Relaxed crystal structures

LiGeBO4 (I-4), relaxed in HSE06:
{"group": "I-4", "cell": {"a": 4.496, "c": 6.928}, "sites": [["Ge", "2a", 0, 0, 0], ["Li", "2b", 0, 0, 0.5], ["B", "2c", 0, 0.5, 0.25], ["O", "8g", 0.1684, 0.2871, 0.132]]}

ZnGaBO4 (I-4), relaxed in HSE06:
{"group": "I-4", "cell": {"a": 4.576, "c": 7.047}, "sites": [["Ga", "2a", 0, 0, 0], ["Zn", "2b", 0, 0, 0.5], ["B", "2c", 0, 0.5, 0.25], ["O", "8g", 0.1766, 0.2997, 0.1338]]}

ZnAlBO4 (I-4), relaxed in HSE06:
{"group": "I-4", "cell": {"a": 4.503, "c": 7.002}, "sites": [["Al", "2a", 0, 0, 0], ["Zn", "2b", 0, 0, 0.5], ["B", "2c", 0, 0.5, 0.25], ["O", "8g", 0.1687, 0.2902, 0.131]]}

BeGaBO4 (I-4), relaxed in HSE06:
{"group": "I-4", "cell": {"a": 4.207, "c": 6.915}, "sites": [["Ga", "2a", 0, 0, 0], ["Be", "2b", 0, 0, 0.5], ["B", "2c", 0, 0.5, 0.25], ["O", "8g", 0.2218, 0.3201, 0.128]]}

Li2GaBO4 (I-4), relaxed in HSE06:
{"group": "I-4", "cell": {"a": 4.34, "c": 7.546}, "sites": [["Ga", "2a", 0, 0, 0], ["Li", "2b", 0, 0, 0.5], ["B", "2c", 0, 0.5, 0.25], ["Li", "2d", 0, 0.5, 0.75], ["O", "8g", 0.1918, 0.2912, 0.1393]]}
